Relaxed structures from a DFT study of C substituting for Si at the (131) twin boundary in C54 TiSi2

They can include metastable forms and reference structures, such as a clean host or a free molecule. Learned potentials proposed many of the starting structures, and made any amorphous part.

A periodic cell (CSi95Ti48), relaxed in r2SCAN with the first 24 atoms held:
144
Lattice="6.2638 7.4844 0 -3.5063 7.4844 0 0 0 27.4326" pbc="T T T"
Ti 1.402 2.964 0.413
Si 0.336 5.353 0.404
Si -0.906 8.06 0.448
Si 3.979 8.061 0.448
Ti 2.78 10.448 0.413
Si 1.715 12.837 0.404
Si 0.205 0.773 0.925
Si 1.583 8.257 0.925
Ti -2.142 5.871 0.962
Ti 2.743 5.87 0.962
Si -1.057 3.393 1.124
Si 0.322 10.877 1.124
Si 1.327 4.375 25.55
Ti 0.109 6.912 25.626
Ti 4.994 6.912 25.626
Si 2.706 11.86 25.55
Si -0.995 9.371 25.68
Si 3.89 9.371 25.68
Si -2.344 6.435 25.895
Si 2.541 6.435 25.895
Si 0.037 1.687 26.008
Si 1.417 9.171 26.008
Ti -1.098 4.062 26.09
Ti 0.281 11.545 26.09
Ti 0.241 6.972 2.623
Ti 5.128 6.972 2.624
Si 1.444 4.498 2.729
Si -0.932 9.429 2.663
Si 3.955 9.431 2.667
Si 2.824 11.983 2.73
Ti 0.14 2.373 3.234
Si -1.007 4.828 3.234
Si 3.88 4.829 3.227
Ti 1.518 9.856 3.228
Si -2.206 7.368 3.298
Si 2.679 7.366 3.291
Ti 2.584 3.511 4.979
Si 1.407 5.982 4.952
Si 0.255 8.513 5
Si 5.142 8.521 5.014
Ti 3.966 10.997 4.992
Si 2.787 13.474 4.961
Ti -1.035 6.377 5.537
Ti 3.849 6.38 5.528
Si 2.692 8.85 5.502
Si -2.192 8.854 5.512
Si 0.145 3.897 5.574
Si 1.519 11.378 5.561
Si -1.128 2.497 7.227
Si 0.237 9.971 7.197
Si -2.302 5.037 7.295
Si 2.565 5.038 7.274
Ti -3.466 7.511 7.262
Ti 1.414 7.502 7.256
Si 0.133 5.37 7.799
Ti 2.677 10.376 7.825
Si 1.508 12.868 7.762
Ti 1.317 2.891 7.863
Si -1.022 7.912 7.869
Si 3.857 7.901 7.858
Ti -1.128 4.041 9.542
Si 2.573 6.491 9.511
Si -2.296 6.567 9.529
Si 1.388 8.955 9.541
Ti 0.217 11.494 9.474
Si 0.026 1.55 9.6
Si 2.712 11.988 10.037
Ti 0.128 6.85 10.135
Ti 5.002 6.904 10.143
Si 3.815 9.389 10.061
Si 1.306 4.407 10.163
Si -1.016 9.315 10.173
Si 1.406 10.566 11.387
Si 0.038 3.064 11.882
Ti -2.32 8.026 11.936
Ti 2.52 8.13 11.949
Si -1.157 5.614 11.985
Si 3.716 5.624 11.951
Si 5.005 8.487 12.184
Si 1.294 5.83 12.291
Si 2.664 13.264 12.252
Ti 2.538 3.409 12.409
Ti 3.791 10.905 12.378
C 1.293 9.864 13.035
Si 1.165 2.06 14.133
Ti 0.003 4.487 14.137
Si -1.185 6.957 14.145
Ti 1.37 11.957 14.091
Si 3.695 6.934 14.171
Si 2.559 9.588 14.379
Si 1.195 6.712 14.611
Si 2.602 14.215 14.581
Ti 0.096 9.113 14.668
Ti 4.998 9.114 14.674
Si 3.845 11.619 14.833
Si 2.445 4.099 14.861
Si 3.725 5.543 16.376
Si -1.171 5.565 16.367
Ti -2.365 7.994 16.371
Ti 2.531 7.982 16.375
Si -0.034 2.992 16.463
Si 1.329 10.473 16.492
Ti 1.268 5.128 16.937
Si 0.088 7.618 17.02
Si 4.983 7.606 17.015
Si -1.104 10.132 16.961
Si 3.792 10.14 16.959
Ti 2.647 12.604 16.956
Si -0.02 1.497 18.689
Ti -1.196 3.972 18.709
Si 2.514 6.449 18.736
Si -2.37 6.455 18.732
Si 1.36 8.984 18.692
Ti 0.185 11.458 18.711
Si 0.077 6.115 19.228
Si 4.962 6.119 19.226
Si 1.246 3.587 19.292
Ti -1.082 8.591 19.261
Ti 3.803 8.59 19.259
Si 2.628 11.07 19.299
Si 2.518 4.991 20.936
Si 3.898 12.476 20.937
Ti 1.339 7.459 20.987
Ti 6.224 7.46 20.988
Si 0.176 9.936 21.018
Si 5.061 9.936 21.019
Si 1.244 2.106 21.518
Si 2.622 9.59 21.519
Ti 1.457 12.077 21.549
Ti 0.078 4.592 21.55
Si -1.101 7.07 21.584
Si 3.783 7.07 21.583
Ti 2.51 3.46 23.246
Ti 3.888 10.943 23.248
Si 1.359 5.946 23.28
Si 0.163 8.462 23.252
Si 5.048 8.462 23.25
Si 2.738 13.431 23.279
Si 0.064 3.072 23.836
Si -1.074 5.588 23.774
Si 3.811 5.588 23.774
Si 1.442 10.556 23.837
Ti -2.274 8.085 23.868
Ti 2.611 8.085 23.868

A periodic cell (CSi95Ti48), relaxed in r2SCAN with the first 24 atoms held:
144
Lattice="6.2638 7.4844 0 -3.5063 7.4844 0 0 0 27.4326" pbc="T T T"
Ti 1.402 2.964 0.413
Si 0.336 5.353 0.404
Si -0.906 8.06 0.448
Si 3.979 8.061 0.448
Ti 2.78 10.448 0.413
Si 1.715 12.837 0.404
Si 0.205 0.773 0.925
Si 1.583 8.257 0.925
Ti -2.142 5.871 0.962
Ti 2.743 5.87 0.962
Si -1.057 3.393 1.124
Si 0.322 10.877 1.124
Si 1.327 4.375 25.55
Ti 0.109 6.912 25.626
Ti 4.994 6.912 25.626
Si 2.706 11.86 25.55
Si -0.995 9.371 25.68
Si 3.89 9.371 25.68
Si -2.344 6.435 25.895
Si 2.541 6.435 25.895
Si 0.037 1.687 26.008
Si 1.417 9.171 26.008
Ti -1.098 4.062 26.09
Ti 0.281 11.545 26.09
Ti 0.243 6.963 2.618
Ti 5.128 6.964 2.618
Si 1.446 4.492 2.727
Si -0.931 9.423 2.659
Si 3.955 9.423 2.662
Si 2.823 11.977 2.724
Ti 0.141 2.365 3.228
Si -1.006 4.822 3.226
Si 3.88 4.823 3.227
Ti 1.52 9.849 3.226
Si -2.206 7.357 3.29
Si 2.68 7.357 3.288
Ti 2.588 3.501 4.977
Si 1.411 5.975 4.956
Si 0.257 8.502 4.996
Si 5.142 8.504 5
Ti 3.967 10.982 4.977
Si 2.79 13.459 4.952
Ti -1.032 6.364 5.527
Ti 3.852 6.365 5.526
Si -2.189 8.838 5.497
Si 2.694 8.836 5.496
Si 0.146 3.884 5.561
Si 1.526 11.367 5.554
Si -1.134 2.479 7.202
Ti -3.467 7.485 7.24
Ti 1.417 7.489 7.248
Si 0.245 9.966 7.195
Si -2.301 5.012 7.275
Si 2.583 5.018 7.282
Ti 1.306 2.879 7.823
Si 0.136 5.354 7.798
Si -1.03 7.886 7.84
Si 3.86 7.878 7.845
Ti 2.686 10.361 7.813
Si 1.516 12.843 7.782
Si -0.004 1.523 9.536
Ti -1.125 3.994 9.549
Si -2.302 6.458 9.463
Si 2.579 6.474 9.515
Si 1.402 9.005 9.522
Ti 0.245 11.488 9.512
Si -1.053 9.364 10.009
Si 3.832 9.358 10.042
Si 1.312 4.379 10.146
Ti 5.015 6.849 10.136
Ti 0.131 6.859 10.127
Si 2.691 11.871 10.114
Ti -2.274 7.985 11.765
Si 1.396 10.584 11.847
Si 0.031 3.029 11.895
Si -1.136 5.556 11.944
Ti 2.647 8.021 11.854
Si 3.726 5.54 11.972
Si 0.24 8.526 12.101
Si 5.072 8.422 12.186
Si 1.331 5.811 12.324
Si 2.707 13.254 12.292
Ti 3.835 10.888 12.377
Ti 2.435 3.311 12.469
C -1.161 8.709 13.316
Ti -0.022 4.574 14.132
Si 2.457 9.585 14.123
Si -1.304 7.031 14.188
Si 3.635 6.953 14.164
Ti 1.368 12.019 14.151
Ti 4.935 9.172 14.612
Si 2.545 14.272 14.614
Si 1.178 6.695 14.736
Ti 0.104 9.164 14.803
Si 3.819 11.614 14.838
Si 2.403 4.062 14.895
Si 0.012 2.991 16.356
Si -1.174 5.554 16.417
Si 3.68 5.553 16.358
Ti -2.373 8.001 16.422
Ti 2.521 8.029 16.375
Si 1.367 10.529 16.513
Si 3.818 10.161 16.92
Ti 2.639 12.662 16.948
Ti 1.248 5.142 16.994
Si 4.956 7.637 17.012
Si -1.097 10.146 16.975
Si 0.083 7.621 17.065
Si -0.027 1.528 18.668
Ti -1.189 3.992 18.693
Si 2.508 6.481 18.749
Si 1.35 9.005 18.708
Ti 0.176 11.483 18.734
Si -2.373 6.471 18.755
Si 4.955 6.148 19.224
Si 1.237 3.602 19.305
Si 0.068 6.135 19.251
Ti -1.092 8.612 19.273
Ti 3.796 8.617 19.265
Si 2.631 11.104 19.282
Si 2.51 5.006 20.948
Si 3.894 12.487 20.944
Ti 1.337 7.477 21.004
Ti 6.22 7.477 20.99
Si 0.175 9.948 21.03
Si 5.059 9.955 21.015
Si 1.239 2.122 21.524
Si 2.62 9.607 21.521
Ti 1.453 12.091 21.549
Ti 0.073 4.604 21.562
Si -1.106 7.082 21.594
Si 3.78 7.083 21.587
Ti 2.508 3.468 23.254
Si 1.358 5.956 23.288
Si 0.16 8.472 23.258
Si 5.046 8.473 23.251
Ti 3.888 10.952 23.251
Si 2.735 13.438 23.282
Si 0.062 3.078 23.84
Si -1.077 5.595 23.777
Si 3.809 5.595 23.776
Si 1.441 10.564 23.837
Ti -2.278 8.092 23.87
Ti 2.61 8.092 23.869

A periodic cell (CSi95Ti48), relaxed in r2SCAN with the first 24 atoms held:
144
Lattice="6.2638 7.4844 0 -3.5063 7.4844 0 0 0 27.4326" pbc="T T T"
Ti 1.402 2.964 0.413
Si 0.336 5.353 0.404
Si -0.906 8.06 0.448
Si 3.979 8.061 0.448
Ti 2.78 10.448 0.413
Si 1.715 12.837 0.404
Si 0.205 0.773 0.925
Si 1.583 8.257 0.925
Ti -2.142 5.871 0.962
Ti 2.743 5.87 0.962
Si -1.057 3.393 1.124
Si 0.322 10.877 1.124
Si 1.327 4.375 25.55
Ti 0.109 6.912 25.626
Ti 4.994 6.912 25.626
Si 2.706 11.86 25.55
Si -0.995 9.371 25.68
Si 3.89 9.371 25.68
Si -2.344 6.435 25.895
Si 2.541 6.435 25.895
Si 0.037 1.687 26.008
Si 1.417 9.171 26.008
Ti -1.098 4.062 26.09
Ti 0.281 11.545 26.09
Ti 0.25 6.971 2.615
Ti 5.136 6.971 2.618
Si 1.449 4.499 2.722
Si -0.925 9.428 2.659
Si 3.962 9.43 2.661
Si 2.831 11.986 2.728
Ti 0.15 2.374 3.22
Si -0.997 4.832 3.22
Si 3.887 4.832 3.215
Ti 1.528 9.861 3.219
Si -2.196 7.365 3.281
Si 2.687 7.365 3.278
Si 1.428 5.99 4.942
Ti 2.601 3.513 4.966
Si 0.273 8.519 4.987
Si 5.16 8.52 4.993
Ti 3.982 11.005 4.976
Si 2.809 13.481 4.954
Si 0.164 3.905 5.548
Ti -1.012 6.387 5.522
Ti 3.869 6.385 5.51
Si -2.172 8.855 5.489
Si 2.714 8.858 5.48
Si 1.539 11.39 5.54
Si -1.104 2.51 7.193
Ti -3.438 7.521 7.246
Ti 1.442 7.507 7.216
Si 0.269 9.989 7.185
Si 2.611 5.035 7.26
Si -2.271 5.052 7.282
Ti 1.335 2.897 7.797
Si 0.169 5.384 7.78
Si -0.994 7.905 7.838
Si 3.877 7.915 7.822
Ti 2.714 10.396 7.784
Si 1.542 12.872 7.765
Si 2.6 6.478 9.426
Si 0.061 1.564 9.531
Ti -1.102 4.044 9.51
Si -2.27 6.524 9.516
Si 1.409 9.039 9.48
Ti 0.271 11.527 9.504
Si -1.009 9.392 10.044
Si 3.87 9.408 9.978
Si 1.337 4.425 10.124
Ti 5.036 6.901 10.108
Si 2.721 11.921 10.101
Ti 0.169 6.899 10.16
Ti 2.63 8.016 11.686
Si 1.427 10.567 11.716
Si 0.047 3.09 11.806
Si 3.773 5.509 11.832
Ti -2.205 8.047 11.855
Si -1.122 5.586 11.973
Si 5.148 8.481 12.155
Si 0.25 8.531 12.257
Ti 2.484 3.406 12.383
Si 1.399 5.82 12.386
Ti 3.839 10.867 12.422
Si 2.69 13.346 12.379
C 3.739 8.709 13.236
Si 1.007 2.053 14.097
Ti -0.028 4.489 14.136
Ti 1.407 11.865 14.087
Si -1.299 6.902 14.187
Si 2.369 9.406 14.19
Si 1.098 6.738 14.687
Si 2.452 4.062 14.826
Ti -0.031 9.077 14.755
Ti 4.92 9.069 14.836
Si 2.43 14.089 14.803
Si 3.821 11.56 14.902
Si 3.731 5.602 16.238
Si -1.207 5.534 16.411
Ti -2.404 7.98 16.387
Si -0.068 3.013 16.501
Ti 2.468 7.997 16.467
Si 1.289 10.464 16.488
Ti 1.26 5.149 16.92
Si -1.145 10.144 16.957
Si 3.74 10.13 17.009
Ti 2.611 12.566 17.014
Si 0.038 7.605 17.055
Si 4.931 7.573 17.067
Si -0.053 1.503 18.708
Ti -1.226 3.97 18.749
Si 2.498 6.448 18.741
Si 1.323 8.987 18.721
Ti 0.161 11.472 18.701
Si -2.396 6.45 18.757
Si 0.056 6.114 19.247
Si 1.228 3.597 19.293
Si 4.94 6.114 19.261
Ti -1.118 8.59 19.283
Ti 3.771 8.59 19.287
Si 2.589 11.068 19.328
Si 2.502 4.987 20.947
Ti 1.323 7.458 20.997
Ti 6.208 7.46 21.009
Si 0.155 9.936 21.031
Si 5.043 9.931 21.038
Si 3.873 12.474 20.956
Si 1.225 2.107 21.53
Si 2.601 9.587 21.544
Ti 0.06 4.59 21.562
Si -1.117 7.068 21.595
Si 3.767 7.063 21.598
Ti 1.437 12.071 21.574
Ti 2.5 3.46 23.254
Si 1.347 5.947 23.286
Si 0.153 8.463 23.256
Si 5.036 8.461 23.261
Ti 3.879 10.942 23.259
Si 2.729 13.43 23.293
Si 0.055 3.072 23.843
Si -1.083 5.588 23.781
Si 3.8 5.589 23.781
Si 1.432 10.556 23.846
Ti -2.283 8.086 23.873
Ti 2.6 8.084 23.876

A periodic cell (CSi95Ti48), relaxed in r2SCAN with the first 24 atoms held:
144
Lattice="6.2638 7.4844 0 -3.5063 7.4844 0 0 0 27.4326" pbc="T T T"
Ti 1.402 2.964 0.413
Si 0.336 5.353 0.404
Si -0.906 8.06 0.448
Si 3.979 8.061 0.448
Ti 2.78 10.448 0.413
Si 1.715 12.837 0.404
Si 0.205 0.773 0.925
Si 1.583 8.257 0.925
Ti -2.142 5.871 0.962
Ti 2.743 5.87 0.962
Si -1.057 3.393 1.124
Si 0.322 10.877 1.124
Si 1.327 4.375 25.55
Ti 0.109 6.912 25.626
Ti 4.994 6.912 25.626
Si 2.706 11.86 25.55
Si -0.995 9.371 25.68
Si 3.89 9.371 25.68
Si -2.344 6.435 25.895
Si 2.541 6.435 25.895
Si 0.037 1.687 26.008
Si 1.417 9.171 26.008
Ti -1.098 4.062 26.09
Ti 0.281 11.545 26.09
Ti 0.246 6.976 2.626
Ti 5.132 6.975 2.627
Si 1.447 4.503 2.734
Si -0.927 9.434 2.669
Si 3.959 9.433 2.668
Si 2.827 11.987 2.732
Ti 0.145 2.378 3.239
Si -1.003 4.833 3.231
Si 3.883 4.833 3.229
Ti 1.524 9.86 3.232
Si -2.201 7.372 3.298
Si 2.683 7.371 3.294
Ti 2.595 3.524 4.99
Si 1.417 6 4.967
Si 0.264 8.527 5.014
Si 5.15 8.524 5.018
Ti 3.974 11.005 4.992
Si 2.798 13.481 4.968
Ti -1.025 6.388 5.538
Ti 3.859 6.385 5.532
Si -2.181 8.862 5.514
Si 2.699 8.856 5.505
Si 0.154 3.91 5.57
Si 1.531 11.392 5.567
Si -1.124 2.506 7.217
Si 0.248 9.988 7.213
Si -2.287 5.046 7.298
Si 2.591 5.055 7.292
Ti -3.448 7.521 7.272
Ti 1.428 7.529 7.28
Si 0.148 5.395 7.804
Ti 2.689 10.385 7.83
Si 1.529 12.877 7.793
Ti 1.318 2.913 7.853
Si -1.013 7.914 7.882
Si 3.872 7.911 7.86
Ti -1.112 4.022 9.525
Si -2.286 6.482 9.538
Si 2.598 6.512 9.53
Ti 0.249 11.539 9.514
Si 0.016 1.549 9.581
Si 1.404 9.046 9.569
Si 1.317 4.419 10.145
Ti 5.032 6.893 10.136
Si -1.041 9.422 10.088
Si 3.798 9.393 10.065
Si 2.714 11.899 10.1
Ti 0.155 6.893 10.17
Si 0.029 3.102 11.872
Si 3.752 5.569 11.92
Ti -2.253 8.021 11.916
Si -1.157 5.542 11.956
Ti 2.634 8.056 11.955
Si 5.075 8.523 12.149
Si 0.197 8.589 12.094
Si 2.676 13.221 12.245
Si 1.333 5.784 12.3
Ti 3.697 10.844 12.349
Ti 2.534 3.418 12.4
C 1.318 9.892 12.876
Si 1.075 2.117 14.114
Ti -0.027 4.505 14.134
Ti 1.332 11.918 14.069
Si -1.216 6.901 14.157
Si 3.681 6.882 14.153
Si 2.482 9.584 14.326
Si 1.18 6.698 14.622
Ti 4.929 9.095 14.649
Si 2.568 14.181 14.59
Ti 0.031 9.099 14.669
Si 3.805 11.599 14.807
Si 2.418 4.087 14.854
Ti -2.381 7.978 16.336
Si -0.064 2.968 16.448
Si -1.199 5.532 16.377
Si 3.698 5.527 16.366
Ti 2.506 7.971 16.354
Si 1.304 10.459 16.472
Ti 1.242 5.108 16.935
Si -1.132 10.12 16.947
Si 3.763 10.132 16.932
Ti 2.622 12.587 16.95
Si 0.064 7.596 17.018
Si 4.961 7.59 16.998
Si -0.036 1.486 18.675
Ti -1.217 3.959 18.694
Si -2.392 6.444 18.723
Si 2.494 6.439 18.724
Si 1.338 8.973 18.678
Ti 0.164 11.445 18.697
Si 0.056 6.104 19.223
Si 4.941 6.109 19.217
Ti 3.784 8.582 19.245
Si 1.227 3.574 19.288
Ti -1.101 8.579 19.256
Si 2.607 11.06 19.288
Si 2.504 4.984 20.928
Si 3.884 12.468 20.927
Ti 1.325 7.452 20.978
Ti 6.211 7.454 20.975
Si 0.162 9.929 21.01
Si 5.047 9.928 21.008
Si 1.232 2.1 21.514
Ti 0.065 4.585 21.546
Si 2.61 9.583 21.513
Ti 1.444 12.069 21.544
Si -1.115 7.062 21.583
Si 3.771 7.063 21.579
Ti 2.503 3.456 23.241
Si 0.157 8.459 23.247
Si 5.043 8.459 23.244
Ti 3.882 10.938 23.242
Si 1.353 5.942 23.274
Si 2.731 13.428 23.272
Si 0.058 3.069 23.836
Si -1.08 5.585 23.772
Si 3.805 5.585 23.772
Si 1.437 10.554 23.836
Ti -2.28 8.082 23.867
Ti 2.606 8.082 23.866

A periodic cell (CSi95Ti48), relaxed in r2SCAN with the first 24 atoms held:
144
Lattice="6.2638 7.4844 0 -3.5063 7.4844 0 0 0 27.4326" pbc="T T T"
Ti 1.402 2.964 0.413
Si 0.336 5.353 0.404
Si -0.906 8.06 0.448
Si 3.979 8.061 0.448
Ti 2.78 10.448 0.413
Si 1.715 12.837 0.404
Si 0.205 0.773 0.925
Si 1.583 8.257 0.925
Ti -2.142 5.871 0.962
Ti 2.743 5.87 0.962
Si -1.057 3.393 1.124
Si 0.322 10.877 1.124
Si 1.327 4.375 25.55
Ti 0.109 6.912 25.626
Ti 4.994 6.912 25.626
Si 2.706 11.86 25.55
Si -0.995 9.371 25.68
Si 3.89 9.371 25.68
Si -2.344 6.435 25.895
Si 2.541 6.435 25.895
Si 0.037 1.687 26.008
Si 1.417 9.171 26.008
Ti -1.098 4.062 26.09
Ti 0.281 11.545 26.09
Ti 0.245 6.971 2.628
Ti 5.131 6.972 2.629
Si 1.446 4.499 2.736
Si -0.929 9.429 2.67
Si 3.956 9.43 2.671
Si 2.825 11.984 2.736
Ti 0.142 2.373 3.242
Si -1.004 4.829 3.237
Si 3.881 4.829 3.235
Ti 1.521 9.857 3.241
Si -2.202 7.365 3.303
Si 2.682 7.365 3.302
Ti 2.593 3.515 4.999
Si 1.413 5.989 4.975
Si 0.26 8.518 5.022
Si 5.146 8.517 5.023
Ti 3.972 10.999 5.001
Si 2.793 13.475 4.977
Ti 3.854 6.378 5.548
Si -2.186 8.852 5.522
Si 2.699 8.851 5.518
Si 0.151 3.899 5.585
Ti -1.031 6.38 5.554
Si 1.53 11.382 5.58
Si -1.129 2.495 7.229
Si 0.247 9.979 7.225
Si -2.295 5.034 7.317
Si 2.59 5.035 7.312
Ti -3.457 7.508 7.285
Ti 1.427 7.508 7.28
Si 0.143 5.376 7.821
Ti 2.687 10.377 7.848
Si 1.522 12.863 7.814
Ti 1.309 2.892 7.857
Si -1.017 7.902 7.89
Si 3.867 7.9 7.883
Si 2.592 6.504 9.543
Ti 0.249 11.509 9.546
Si 0.02 1.533 9.587
Ti -1.125 4.024 9.559
Si -2.289 6.503 9.554
Si 1.392 9.023 9.579
Si 1.32 4.41 10.148
Si -1.062 9.378 10.085
Si 3.827 9.379 10.07
Si 2.694 11.897 10.14
Ti 0.147 6.878 10.176
Ti 5.029 6.878 10.17
Si 0.069 3.103 11.891
Ti 2.629 8.075 11.934
Si 1.422 10.593 11.853
Si -1.131 5.6 12.007
Si 3.743 5.621 11.993
Ti -2.258 8.063 11.968
Si 0.191 8.541 12.178
Si 5.082 8.531 12.171
Si 1.337 5.817 12.304
Si 2.706 13.264 12.32
Ti 3.857 10.913 12.378
Ti 2.486 3.466 12.47
Si 2.454 9.631 14.144
Si 1.087 2.159 14.202
Ti 0.077 4.511 14.172
Si -1.192 6.919 14.185
Si 3.672 6.903 14.187
Ti 1.26 11.969 14.17
C 2.386 3.601 14.642
Si 1.187 6.744 14.617
Ti 0.045 9.137 14.643
Si 2.561 14.19 14.644
Ti 4.934 9.102 14.666
Si 3.831 11.587 14.826
Ti -2.359 8.011 16.343
Ti 2.527 7.99 16.344
Si -1.183 5.552 16.377
Si 3.72 5.579 16.377
Si -0.067 2.97 16.5
Si 1.368 10.411 16.493
Si -1.098 10.34 16.591
Ti 1.253 5.143 16.885
Si 3.785 10.136 16.925
Ti 2.636 12.596 16.931
Si 0.075 7.639 16.995
Si 4.971 7.603 17.006
Ti 0.156 11.454 18.632
Si -0.027 1.501 18.66
Ti -1.212 3.969 18.699
Si -2.396 6.453 18.719
Si 2.487 6.455 18.706
Si 1.335 8.992 18.668
Si 1.243 3.582 19.236
Si 0.057 6.122 19.196
Si 4.934 6.109 19.213
Ti 3.788 8.59 19.246
Ti -1.1 8.581 19.253
Si 2.601 11.077 19.272
Si 2.51 4.984 20.902
Si 3.883 12.474 20.924
Ti 1.324 7.463 20.962
Ti 6.212 7.463 20.97
Si 0.162 9.941 20.993
Si 5.048 9.934 21.008
Si 1.233 2.112 21.497
Ti 0.07 4.592 21.525
Si 2.611 9.593 21.506
Ti 1.444 12.075 21.539
Si -1.114 7.066 21.575
Si 3.769 7.064 21.574
Ti 2.504 3.461 23.233
Si 0.159 8.465 23.235
Si 5.043 8.465 23.239
Ti 3.882 10.943 23.238
Si 1.354 5.947 23.261
Si 2.734 13.432 23.268
Si 0.06 3.074 23.83
Si -1.078 5.588 23.768
Si 3.805 5.589 23.768
Si 1.436 10.558 23.833
Ti -2.277 8.087 23.861
Ti 2.606 8.086 23.863

A periodic cell (CSi95Ti48), relaxed in r2SCAN with the first 24 atoms held:
144
Lattice="6.2638 7.4844 0 -3.5063 7.4844 0 0 0 27.4326" pbc="T T T"
Ti 1.402 2.964 0.413
Si 0.336 5.353 0.404
Si -0.906 8.06 0.448
Si 3.979 8.061 0.448
Ti 2.78 10.448 0.413
Si 1.715 12.837 0.404
Si 0.205 0.773 0.925
Si 1.583 8.257 0.925
Ti -2.142 5.871 0.962
Ti 2.743 5.87 0.962
Si -1.057 3.393 1.124
Si 0.322 10.877 1.124
Si 1.327 4.375 25.55
Ti 0.109 6.912 25.626
Ti 4.994 6.912 25.626
Si 2.706 11.86 25.55
Si -0.995 9.371 25.68
Si 3.89 9.371 25.68
Si -2.344 6.435 25.895
Si 2.541 6.435 25.895
Si 0.037 1.687 26.008
Si 1.417 9.171 26.008
Ti -1.098 4.062 26.09
Ti 0.281 11.545 26.09
Ti 0.263 6.972 2.622
Ti 5.149 6.974 2.625
Si 1.465 4.501 2.732
Si -0.912 9.431 2.668
Si 3.974 9.432 2.67
Si 2.844 11.984 2.732
Ti 0.162 2.378 3.229
Si -0.982 4.834 3.226
Si 3.905 4.834 3.222
Ti 1.541 9.861 3.225
Si -2.182 7.367 3.288
Si 2.702 7.369 3.287
Ti 2.63 3.519 4.98
Si 1.452 5.997 4.96
Si 0.3 8.521 5.003
Si 5.187 8.525 5.01
Ti 4.01 11.006 4.989
Si 2.833 13.484 4.964
Ti -0.99 6.39 5.532
Ti 3.895 6.391 5.524
Si -2.142 8.863 5.5
Si 2.742 8.861 5.5
Si 0.192 3.91 5.566
Si 1.567 11.393 5.556
Si -1.068 2.508 7.213
Si 0.308 9.98 7.188
Si 2.642 5.049 7.281
Si -2.237 5.054 7.297
Ti -3.398 7.519 7.255
Ti 1.489 7.515 7.26
Ti 1.375 2.909 7.828
Si 0.202 5.397 7.8
Ti 2.75 10.395 7.818
Si 1.585 12.883 7.782
Si -0.957 7.911 7.852
Si 3.93 7.91 7.857
Ti -1.065 4.056 9.529
Si -2.231 6.543 9.524
Si 2.666 6.502 9.506
Si 1.479 9.046 9.545
Ti 0.311 11.504 9.458
Si 0.092 1.54 9.553
Si 1.4 4.455 10.149
Si -0.96 9.423 10.064
Si 3.925 9.414 10.058
Si 2.737 11.953 10.118
Ti 0.227 6.915 10.186
Ti 5.071 6.898 10.239
Si 1.471 10.638 11.714
Si 0.119 3.148 11.792
Ti 2.801 7.991 11.817
Ti -2.1 8.075 11.842
Si -1.106 5.597 11.961
Si 1.43 5.815 12.315
Si 0.366 8.564 12.282
Si 5.245 8.589 12.27
Si 2.8 13.318 12.3
Ti 2.555 3.534 12.423
Ti 3.889 10.9 12.379
C 3.371 5.892 12.568
Si 0.932 2.05 14.043
Si 2.275 9.544 13.996
Ti 1.224 12.046 14.003
Ti -0.079 4.501 14.123
Si -1.338 6.893 14.141
Si 3.575 6.917 14.178
Si 1.034 6.676 14.737
Ti -0.116 9.07 14.732
Ti 4.781 9.09 14.72
Si 2.465 14.164 14.687
Si 3.711 11.545 14.838
Si 2.329 3.992 14.907
Si 3.61 5.526 16.348
Ti 2.431 7.977 16.335
Si -0.145 2.963 16.448
Si -1.278 5.509 16.375
Ti -2.46 7.973 16.359
Si 1.235 10.457 16.43
Si 3.678 10.132 16.936
Ti 1.161 5.091 16.968
Si -0.007 7.576 17.033
Si 4.879 7.577 17.03
Si -1.198 10.106 16.973
Ti 2.54 12.581 16.96
Si -0.096 1.485 18.682
Ti -1.277 3.953 18.703
Si -2.447 6.434 18.729
Si 2.439 6.44 18.724
Si 1.28 8.971 18.677
Ti 0.106 11.444 18.701
Si 0.003 6.099 19.231
Si 4.89 6.106 19.23
Si 1.17 3.575 19.297
Ti -1.158 8.572 19.27
Ti 3.727 8.579 19.259
Si 2.547 11.059 19.288
Si 2.464 4.982 20.929
Si 3.843 12.463 20.929
Ti 1.287 7.452 20.981
Ti 6.173 7.45 20.983
Si 0.126 9.924 21.012
Si 5.01 9.923 21.012
Si 1.195 2.097 21.524
Si 2.574 9.583 21.523
Ti 0.027 4.581 21.556
Si -1.151 7.057 21.592
Si 3.734 7.061 21.587
Ti 1.404 12.067 21.552
Ti 2.483 3.456 23.243
Si 0.137 8.459 23.247
Si 5.022 8.457 23.248
Ti 3.862 10.938 23.244
Si 1.331 5.942 23.275
Si 2.71 13.424 23.275
Si 0.04 3.069 23.841
Si -1.098 5.585 23.777
Si 3.787 5.587 23.776
Si 1.418 10.554 23.84
Ti -2.298 8.082 23.87
Ti 2.587 8.083 23.87
